Relaxed surfaces of Zr3N2In2 (R-3m)

Miller indices refer to the conventional cell with roughly a = 3.3 Å, c = 38.0 Å. A slab's termination, or an adsorbate's site, needn't be the most stable one. Unless it was free, the lattice is the bulk crystal's, which may come from another functional.

A (01-18) slab (10 In, 10 N and 15 Zr atoms), relaxed in r2SCAN:
35
Lattice="3.2562 0 0 0 14.7467 0 0 0 25.2467" pbc="T T F"
In 1.628 0.392 7.343
In 1.628 12.078 7.293
N 1.628 7.727 7.608
Zr 0 9.219 7.618
N 1.628 4.52 7.941
Zr 0 6.171 7.955
Zr 0 3.006 8.116
In 0 13.71 9.821
Zr 1.628 8.009 9.973
N 0 6.314 10.089
In 0 10.739 10.174
N 0 3.098 10.336
Zr 1.628 4.679 10.276
Zr 1.628 1.451 10.473
Zr 0 6.511 12.337
In 1.628 12.13 12.411
N 1.628 4.874 12.527
Zr 0 3.243 12.623
N 1.628 1.612 12.72
In 1.628 9.102 12.836
Zr 0 14.721 12.91
Zr 1.628 5.035 14.774
N 0 3.387 14.911
Zr 1.628 1.806 14.97
In 0 10.493 15.073
N 0 0.171 15.158
Zr 1.628 13.223 15.273
In 0 7.522 15.426
Zr 0 3.48 17.131
Zr 0 0.314 17.292
N 1.628 1.965 17.306
Zr 0 12.013 17.628
N 1.628 13.505 17.639
In 1.628 6.093 17.904
In 1.628 9.154 17.953

A (0001) slab (2 In, 2 N and 3 Zr atoms), relaxed in r2SCAN:
7
Lattice="3.2562 0 0 -1.6281 2.82 0 0 0 25.1806" pbc="T T F"
In 0 0 7.466
Zr 1.628 0.94 9.957
N 0 1.88 11.295
Zr 0 0 12.59
N 1.628 0.94 13.886
Zr 0 1.88 15.224
In 0 0 17.715

A (01-15) slab (8 In, 8 N and 12 Zr atoms), relaxed in r2SCAN with the first 10 atoms held:
28
Lattice="3.2562 0 0 1.6281 13.528 0 0 0 24.6845" pbc="T T F"
N 3.256 13.11 10.589
Zr 1.628 11.569 11.02
N 3.256 10.027 11.451
In 3.256 5.816 11.896
Zr 1.628 8.441 11.866
Zr 1.628 0.188 12.818
In 3.256 2.814 12.789
N 1.628 12.13 13.233
Zr 3.256 10.589 13.664
N 1.628 9.047 14.096
In 3.256 4.694 7.428
Zr 1.628 2.037 7.72
N 3.256 0.571 7.919
Zr 3.256 12.627 8.5
In 1.628 7.052 8.608
N 1.628 11.032 8.798
Zr 3.256 9.547 9.24
In 1.629 3.912 10.139
Zr 3.256 1.208 10.219
In 1.628 4.717 14.546
Zr 3.256 7.421 14.466
Zr 1.628 12.61 15.445
N 3.257 11.125 15.886
In 1.628 1.578 16.076
Zr 1.629 9.53 16.185
N 3.257 8.058 16.765
Zr 1.628 6.592 16.964
In 3.256 3.936 17.257

A (0 1 -1 11) slab (10 In, 10 N and 15 Zr atoms), relaxed in r2SCAN:
35
Lattice="3.2562 0 0 1.6281 16.3655 0 0 0 25.8039" pbc="T T F"
In 1.628 9.575 7.417
Zr 3.256 11.964 8.445
N 1.628 13.454 8.524
N 3.256 0.285 8.712
Zr 3.256 15.06 8.81
Zr 1.628 1.725 8.922
In 3.256 4.528 8.952
In 3.256 7.521 9.295
Zr 1.628 9.955 10.505
N 3.256 11.627 10.616
Zr 1.628 13.214 10.872
N 3.256 14.834 10.96
Zr 3.256 0.115 11.09
In 1.628 5.659 11.632
In 1.628 2.722 11.7
Zr 3.256 8.075 12.575
N 1.628 9.72 12.706
Zr 3.256 11.351 12.902
N 1.628 12.982 13.098
Zr 3.256 14.627 13.229
In 3.256 3.614 14.104
In 3.256 0.677 14.172
Zr 1.628 6.221 14.714
N 3.256 7.867 14.844
Zr 1.628 9.487 14.932
N 3.256 11.075 15.188
Zr 1.628 12.746 15.299
In 3.256 15.181 16.509
In 1.628 1.808 16.852
Zr 3.256 4.611 16.882
Zr 3.256 7.642 16.994
N 1.628 6.051 17.092
N 1.628 9.247 17.279
Zr 3.256 10.737 17.359
In 1.628 13.127 18.387

A (0 1 -1 11) slab (16 In, 16 N and 24 Zr atoms), relaxed in r2SCAN:
56
Lattice="3.2562 0 0 1.6281 16.3655 0 0 0 32.3613" pbc="T T F"
In 1.63 9.486 7.463
Zr 3.258 11.886 8.452
N 1.63 13.395 8.496
N 3.258 0.228 8.628
Zr 1.63 1.675 8.835
In 3.258 4.493 8.841
Zr 3.258 14.994 8.754
In 3.257 7.478 9.326
Zr 1.629 9.922 10.559
N 3.257 11.582 10.641
Zr 1.63 13.16 10.834
N 3.258 14.804 10.894
Zr 3.258 0.11 11.014
In 1.629 2.785 11.562
In 1.629 5.748 11.649
Zr 3.256 8.106 12.654
N 1.629 9.756 12.82
Zr 3.257 11.36 12.927
N 1.629 12.985 13.082
Zr 3.258 14.63 13.155
In 3.257 0.835 13.907
In 3.256 3.939 13.944
Zr 1.628 6.364 14.861
N 3.256 7.974 14.988
Zr 1.628 9.564 15.081
N 3.257 11.171 15.199
Zr 1.629 12.803 15.342
In 1.627 2.062 16.202
In 3.257 15.295 16.159
Zr 3.255 4.553 17.02
N 1.628 6.185 17.162
Zr 3.256 7.793 17.281
N 1.628 9.383 17.373
Zr 3.257 10.993 17.5
In 1.628 13.417 18.417
In 3.256 0.156 18.454
Zr 1.627 2.726 19.206
N 3.255 4.371 19.279
Zr 1.627 5.997 19.434
N 3.256 7.6 19.542
Zr 1.628 9.25 19.707
In 3.256 11.608 20.713
In 3.255 14.572 20.799
Zr 3.254 0.881 21.347
N 1.626 2.553 21.468
Zr 3.255 4.197 21.528
N 1.627 5.775 21.721
Zr 3.255 7.435 21.803
In 1.628 9.879 23.036
In 1.626 12.864 23.52
Zr 3.255 15.682 23.527
Zr 1.626 2.362 23.607
N 3.254 0.763 23.734
N 3.254 3.961 23.865
Zr 1.626 5.471 23.909
In 3.254 7.871 24.898

A (02-27) slab (16 In, 16 N and 24 Zr atoms), relaxed in r2SCAN with the first 24 atoms held:
56
Lattice="3.2562 0 0 1.6281 26.2099 0 0 0 27.163" pbc="T T F"
Zr 1.628 9.017 11.474
In 1.628 16.97 11.594
Zr 1.628 24.794 11.681
In 3.256 6.408 11.768
Zr 3.256 14.361 11.889
N 3.256 23.304 12.266
N 1.628 12.825 12.462
Zr 1.628 21.768 12.839
In 3.256 3.511 12.959
Zr 3.256 11.335 13.046
In 3.256 19.159 13.133
Zr 1.628 0.902 13.254
N 1.628 9.845 13.631
N 1.628 25.576 13.826
Zr 3.256 8.309 14.204
In 3.256 16.262 14.324
Zr 3.256 24.086 14.411
In 1.628 5.7 14.498
Zr 1.628 13.653 14.618
N 1.628 22.596 14.996
N 3.256 12.117 15.191
Zr 3.256 21.06 15.568
In 1.628 2.803 15.689
Zr 1.628 10.627 15.776
In 3.256 4.841 7.503
Zr 1.628 2.191 7.959
N 3.256 0.768 8.337
In 1.628 7.217 8.805
In 3.256 17.536 8.842
Zr 3.256 25.58 9.078
Zr 1.628 14.894 9.32
N 1.628 24.02 9.532
N 3.256 13.453 9.693
In 1.628 20.029 9.769
Zr 3.256 22.592 10.119
In 1.628 4.294 10.189
Zr 1.628 12.05 10.434
Zr 3.256 1.655 10.554
N 3.256 10.514 10.933
N 1.628 0.097 11.104
Zr 3.256 0.118 15.923
In 1.628 18.376 15.879
N 3.256 9.117 16.333
N 3.256 24.914 16.568
Zr 1.628 7.557 16.88
Zr 1.628 23.349 17.028
Zr 3.256 12.821 17.34
In 3.256 4.753 17.515
In 1.628 15.384 17.695
N 3.256 21.947 17.771
N 1.628 11.398 17.93
Zr 1.628 20.505 18.127
Zr 3.256 9.84 18.367
In 3.256 17.867 18.638
N 1.628 8.423 19.099
Zr 3.256 7.028 19.418

A (01-12) slab (8 In, 8 N and 12 Zr atoms), relaxed in r2SCAN with the first 10 atoms held:
28
Lattice="3.2562 0 0 0 12.8238 0 0 0 26.8846" pbc="T T F"
N 1.628 0.593 11.593
In 0 6.962 11.587
Zr 0 11.997 12.333
In 0 4.209 13.079
N 1.628 10.578 13.073
Zr 1.628 1.645 13.649
Zr 0 9.112 13.806
N 0 0.179 14.382
In 1.628 6.548 14.376
Zr 1.628 11.584 15.122
In 0 4.945 7.549
Zr 1.628 2.349 8.252
In 1.628 7.457 8.577
N 0 0.971 8.773
Zr 1.628 12.475 9.653
In 1.628 4.681 10.274
N 0 10.985 10.293
Zr 0 2.089 10.878
Zr 1.628 9.611 10.967
N 0 10.137 15.836
Zr 0 1.088 16.444
In 1.628 3.656 16.412
Zr 1.628 8.646 16.553
N 1.628 12.585 17.19
In 0 6.02 17.412
Zr 0 11.085 17.779
N 1.628 9.76 18.664
Zr 0 8.438 19.162

A (01-12) slab (12 In, 12 N and 18 Zr atoms), relaxed in r2SCAN with the first 10 atoms held:
42
Lattice="3.2562 0 0 0 12.8238 0 0 0 32.4636" pbc="T T F"
N 0 0.179 14.382
In 1.628 6.548 14.376
Zr 1.628 11.584 15.122
In 1.628 3.795 15.868
N 0 10.164 15.862
Zr 0 1.232 16.439
Zr 1.628 8.698 16.595
In 0 6.135 17.166
N 1.628 12.59 17.172
Zr 0 11.17 17.912
In 0 4.98 7.504
Zr 1.628 2.409 8.284
In 1.628 7.516 8.466
N 0 1.034 8.804
Zr 1.628 12.532 9.677
In 1.628 4.721 10.25
N 0 11.041 10.279
Zr 0 2.126 10.93
Zr 1.628 9.669 10.926
In 0 7.067 11.395
N 1.628 0.618 11.621
Zr 0 11.992 12.387
N 1.628 10.564 13.033
In 0 4.263 13.062
Zr 1.628 1.646 13.655
Zr 0 9.115 13.772
N 1.628 9.712 18.605
In 0 3.361 18.911
Zr 1.628 0.808 19.222
Zr 0 8.242 19.35
N 0 12.164 19.954
In 1.628 5.625 20.123
Zr 1.628 10.719 20.61
N 0 9.285 21.377
Zr 0 0.228 21.998
In 1.628 2.795 22.101
Zr 1.628 7.829 22.116
N 1.628 11.731 22.718
In 0 5.177 23.104
Zr 0 10.243 23.315
N 1.628 8.943 24.226
Zr 0 7.627 24.744

A (10-11) slab (8 In, 8 N and 12 Zr atoms), relaxed in r2SCAN:
28
Lattice="3.2562 0 0 -1.6281 12.72 0 0 0 27.5764" pbc="T T F"
Zr 0 2.674 7.843
N 1.628 1.479 8.574
In 0 5.396 9.224
In 1.628 8.032 9.336
Zr 0 0.358 9.706
Zr 1.628 2.953 10.434
N 0 11.719 10.552
Zr 1.628 10.478 11.38
N 0 1.63 11.456
In 1.628 5.407 12.231
In 0 7.973 12.292
Zr 1.628 0.326 12.448
Zr 0 2.949 13.287
N 1.628 11.67 13.267
N 1.628 1.675 14.309
Zr 0 10.396 14.289
Zr 0 0.299 15.128
In 0 5.372 15.284
In 1.628 7.938 15.345
N 0 11.715 16.12
Zr 1.628 2.868 16.196
N 0 1.626 17.024
Zr 1.628 10.392 17.143
Zr 1.628 0.267 17.871
In 1.628 5.313 18.24
In 0 7.949 18.352
N 1.628 11.866 19.002
Zr 0 10.671 19.733

A (10-11) slab (12 In, 12 N and 18 Zr atoms), relaxed in r2SCAN:
42
Lattice="3.2562 0 0 -1.6281 12.72 0 0 0 33.2009" pbc="T T F"
Zr 0 2.786 7.813
N 1.628 1.591 8.546
In 0 5.53 9.179
In 1.628 8.216 9.259
Zr 0 0.475 9.686
Zr 1.628 3.072 10.404
N 0 11.855 10.548
N 0 1.758 11.43
Zr 1.628 10.632 11.398
In 1.628 5.549 12.118
In 0 8.126 12.203
Zr 1.628 0.463 12.443
Zr 0 3.098 13.258
N 1.628 11.874 13.315
N 1.628 1.819 14.26
Zr 0 10.571 14.272
In 0 5.586 15.056
Zr 0 0.495 15.198
In 1.628 8.131 15.202
Zr 1.628 3.162 16.091
N 0 11.916 16.151
N 0 1.846 17.05
Zr 1.628 10.6 17.11
Zr 1.628 0.547 18.003
In 1.628 5.631 17.999
In 0 8.176 18.145
Zr 0 3.191 18.929
N 1.628 11.943 18.94
N 1.628 1.888 19.886
Zr 0 10.664 19.943
Zr 0 0.579 20.757
In 0 5.636 20.998
In 1.628 8.213 21.083
Zr 1.628 3.13 21.803
N 0 12.004 21.771
N 0 1.907 22.653
Zr 1.628 10.69 22.797
Zr 1.628 0.567 23.515
In 1.628 5.546 23.941
In 0 8.232 24.021
N 1.628 12.171 24.655
Zr 0 10.976 25.388

A (01-11) slab (22 In, 22 N and 33 Zr atoms), relaxed in r2SCAN with the first 35 atoms held:
77
Lattice="3.2562 0 0 -1.6281 38.1601 0 0 0 27.7339" pbc="T T F"
In 1.628 19.877 11.616
Zr 0 9.603 11.797
N 0 36.382 11.896
Zr 1.628 24.954 11.992
N 0 13.526 12.088
Zr 1.628 2.145 12.187
In 1.628 30.03 12.368
In 1.628 7.088 12.553
Zr 1.628 34.973 12.735
N 0 23.592 12.834
Zr 1.628 12.164 12.93
N 0 0.736 13.025
Zr 0 27.515 13.125
In 1.628 17.241 13.306
In 0 32.459 13.491
Zr 1.628 22.184 13.672
N 0 10.803 13.771
Zr 0 37.535 13.867
N 1.628 26.107 13.963
Zr 0 14.726 14.062
In 1.628 4.451 14.243
In 0 19.669 14.428
Zr 1.628 9.394 14.609
N 1.628 36.173 14.709
Zr 0 24.745 14.804
N 1.628 13.317 14.9
Zr 0 1.936 14.999
In 0 29.822 15.181
In 0 6.88 15.366
Zr 0 34.765 15.547
N 1.628 23.384 15.646
Zr 0 11.956 15.742
N 1.628 0.528 15.838
Zr 1.628 27.307 15.937
In 0 17.032 16.118
Zr 0 27.775 7.749
N 1.628 26.479 8.338
Zr 0 14.989 8.695
N 1.628 13.675 9.282
Zr 0 25.215 9.319
In 0 30.358 9.348
Zr 0 2.168 9.6
N 1.628 23.75 10.022
N 1.628 0.876 10.181
Zr 0 12.397 10.247
In 0 17.596 10.168
Zr 1.628 27.762 10.343
In 1.628 32.751 10.473
Zr 0 22.483 10.902
N 1.628 10.931 10.957
In 0 4.752 11.207
N 0 26.33 11.177
Zr 1.628 37.766 11.179
Zr 1.628 14.955 11.285
In 1.628 32.229 16.327
Zr 0 21.955 16.466
N 1.628 10.578 16.564
Zr 1.628 37.295 16.561
N 0 25.936 16.732
Zr 1.628 14.439 16.92
In 0 4.169 17.234
In 1.628 19.422 17.29
Zr 0 9.146 17.397
Zr 1.628 24.504 17.495
N 0 36.031 17.554
N 0 13.121 17.701
In 1.628 29.587 18.213
Zr 1.628 34.703 18.183
In 1.628 6.551 18.4
Zr 1.628 11.68 18.428
N 0 23.252 18.469
Zr 1.628 21.914 19.108
In 0 32.166 19.076
In 1.628 16.787 19.158
N 0 10.417 19.405
Zr 1.628 9.122 19.998
In 0 19.376 20.026

A (02-21) slab (16 In, 16 N and 24 Zr atoms), relaxed in r2SCAN with the first 26 atoms held:
56
Lattice="3.2562 0 0 -1.6281 25.3879 0 0 0 28.4251" pbc="T T F"
Zr 1.628 15.139 11.727
In 1.628 20.092 11.911
Zr 1.628 25.179 12.099
In 0 4.878 12.288
Zr 0 9.831 12.471
N 0 13.762 12.617
N 0 23.85 12.99
Zr 1.628 2.393 13.136
In 1.628 7.346 13.32
Zr 1.628 12.433 13.508
In 1.628 17.52 13.697
Zr 1.628 22.473 13.88
N 0 1.016 14.026
N 0 11.103 14.399
Zr 0 15.035 14.545
In 0 19.988 14.729
Zr 0 25.075 14.917
In 1.628 4.774 15.106
Zr 1.628 9.727 15.289
N 1.628 13.658 15.435
N 1.628 23.745 15.808
Zr 0 2.288 15.954
In 0 7.242 16.138
Zr 0 12.329 16.326
In 0 17.415 16.515
Zr 0 22.369 16.698
Zr 1.628 2.457 7.755
N 0 1.179 8.39
In 1.628 5.084 9.246
Zr 0 15.081 9.153
Zr 0 25.343 9.414
N 1.628 13.783 9.787
N 1.628 23.902 10.175
Zr 0 2.528 10.346
In 0 7.512 10.299
In 0 17.747 10.536
Zr 0 12.559 10.813
Zr 0 22.671 11.101
N 1.628 1.137 11.234
N 1.628 11.168 11.63
N 1.628 0.947 16.793
N 1.628 10.983 17.197
Zr 1.628 14.849 17.412
In 1.628 19.858 17.591
Zr 1.628 24.941 17.619
In 0 4.6 18.125
Zr 0 9.585 18.073
N 0 13.564 18.244
N 0 23.735 18.646
Zr 1.628 12.146 19.024
In 1.628 7.024 19.176
Zr 1.628 22.417 19.332
In 1.628 17.286 19.561
N 0 10.916 20.038
In 0 19.905 20.325
Zr 1.628 9.639 20.672

A (10-10) slab (22 In, 22 N and 33 Zr atoms), relaxed in r2SCAN with the first 35 atoms held:
77
Lattice="3.2562 0 0 0 38.0558 0 0 0 28.1598" pbc="T T F"
N 1.628 1.296 12.2
N 1.628 11.39 12.2
Zr 1.628 15.324 12.2
In 1.628 20.28 12.2
Zr 1.628 25.371 12.2
In 1.628 30.461 12.2
Zr 1.628 35.418 12.2
Zr 0 0 13.14
In 0 5.09 13.14
Zr 0 10.047 13.14
N 0 13.981 13.14
N 0 24.075 13.14
Zr 0 28.009 13.14
In 0 32.965 13.14
Zr 1.628 2.638 14.08
In 1.628 7.595 14.08
Zr 1.628 12.685 14.08
In 1.628 17.776 14.08
Zr 1.628 22.732 14.08
N 1.628 26.666 14.08
N 1.628 36.76 14.08
N 0 1.296 15.02
N 0 11.39 15.02
Zr 0 15.324 15.02
In 0 20.28 15.02
Zr 0 25.371 15.02
In 0 30.461 15.02
Zr 0 35.418 15.02
Zr 1.628 0 15.96
In 1.628 5.09 15.96
Zr 1.628 10.047 15.96
N 1.628 13.981 15.96
N 1.628 24.075 15.96
Zr 1.628 28.009 15.96
In 1.628 32.965 15.96
Zr 0 27.882 7.755
N 1.628 26.624 8.44
Zr 1.628 2.485 8.698
In 0 30.56 9.151
N 0 1.229 9.386
Zr 0 25.444 9.505
Zr 0 15.16 9.621
In 1.628 5.19 10.101
In 1.628 33.021 10.117
N 1.628 13.91 10.293
N 1.628 24.03 10.321
Zr 1.628 28.045 10.343
Zr 1.628 0.036 10.447
In 0 17.858 11.024
In 0 7.66 11.051
Zr 0 2.67 11.28
Zr 0 22.838 11.291
N 0 26.688 11.281
N 0 36.729 11.309
Zr 0 12.717 11.382
Zr 0 12.643 16.785
N 0 26.7 16.847
In 0 7.569 16.918
Zr 0 22.709 16.895
N 0 36.741 16.88
Zr 0 2.552 16.961
In 0 17.728 17.083
Zr 1.628 25.338 17.713
N 1.628 1.302 17.835
Zr 1.628 35.377 17.81
N 1.628 11.455 17.869
In 1.628 30.399 18.042
In 1.628 20.197 18.071
Zr 0 10.172 18.591
Zr 0 37.969 18.665
N 0 24.157 18.78
In 0 5.065 18.992
In 0 32.858 19.005
Zr 1.628 22.901 19.476
In 1.628 7.704 19.661
N 1.628 36.778 19.725
Zr 0 35.525 20.406

A (10-12) slab (22 In, 22 N and 33 Zr atoms), relaxed in r2SCAN:
77
Lattice="3.2562 0 0 0 38.4715 0 0 0 28.7912" pbc="T T F"
Zr 0 27.605 7.763
N 1.628 26.506 8.613
Zr 1.628 15.028 8.721
In 0 30.473 8.764
N 0 13.9 9.587
Zr 0 2.43 9.719
In 1.628 17.851 9.653
Zr 0 25.519 9.877
In 0 20.416 10.19
Zr 1.628 28.176 10.31
N 1.628 1.296 10.522
Zr 1.628 12.898 10.817
In 0 5.228 10.896
N 1.628 24.268 10.864
In 1.628 7.815 11.182
Zr 0 15.555 11.281
N 0 26.998 11.466
Zr 0 0.242 11.738
In 1.628 30.881 11.709
N 0 11.638 11.817
Zr 0 23.133 11.853
In 0 33.47 12.095
Zr 1.628 2.897 12.285
N 1.628 14.357 12.412
In 0 18.202 12.65
Zr 1.628 25.827 12.588
N 1.628 37.367 12.632
Zr 1.628 10.498 12.793
In 1.628 20.748 13.143
Zr 0 28.542 13.122
N 0 1.685 13.406
Zr 0 13.18 13.545
N 0 24.561 13.561
Zr 0 36.256 13.61
In 1.628 5.486 13.826
In 0 8.102 14.103
Zr 1.628 15.909 14.069
N 1.628 27.381 14.274
Zr 1.628 0.413 14.396
N 1.628 11.917 14.517
Zr 1.628 23.39 14.722
In 0 31.196 14.688
In 1.628 33.812 14.965
Zr 0 3.042 15.181
N 0 14.737 15.23
Zr 0 26.118 15.246
N 0 37.614 15.385
In 1.628 18.55 15.648
Zr 0 10.756 15.669
Zr 1.628 28.801 15.998
In 0 21.096 16.141
N 1.628 1.932 16.16
Zr 1.628 13.471 16.203
N 1.628 24.941 16.38
Zr 1.628 36.401 16.506
In 0 5.828 16.697
Zr 0 16.165 16.938
N 0 27.66 16.974
Zr 0 0.585 17.054
In 1.628 8.417 17.083
N 0 12.3 17.325
Zr 0 23.743 17.51
In 1.628 31.483 17.609
N 1.628 15.03 17.927
In 0 34.07 17.895
Zr 1.628 26.4 17.974
N 1.628 38.002 18.269
Zr 1.628 11.122 18.481
In 0 18.882 18.601
Zr 0 13.779 18.914
In 1.628 21.447 19.138
Zr 0 36.868 19.072
N 0 25.398 19.204
In 0 8.825 20.027
Zr 1.628 24.27 20.07
N 1.628 12.792 20.178
Zr 0 11.693 21.028
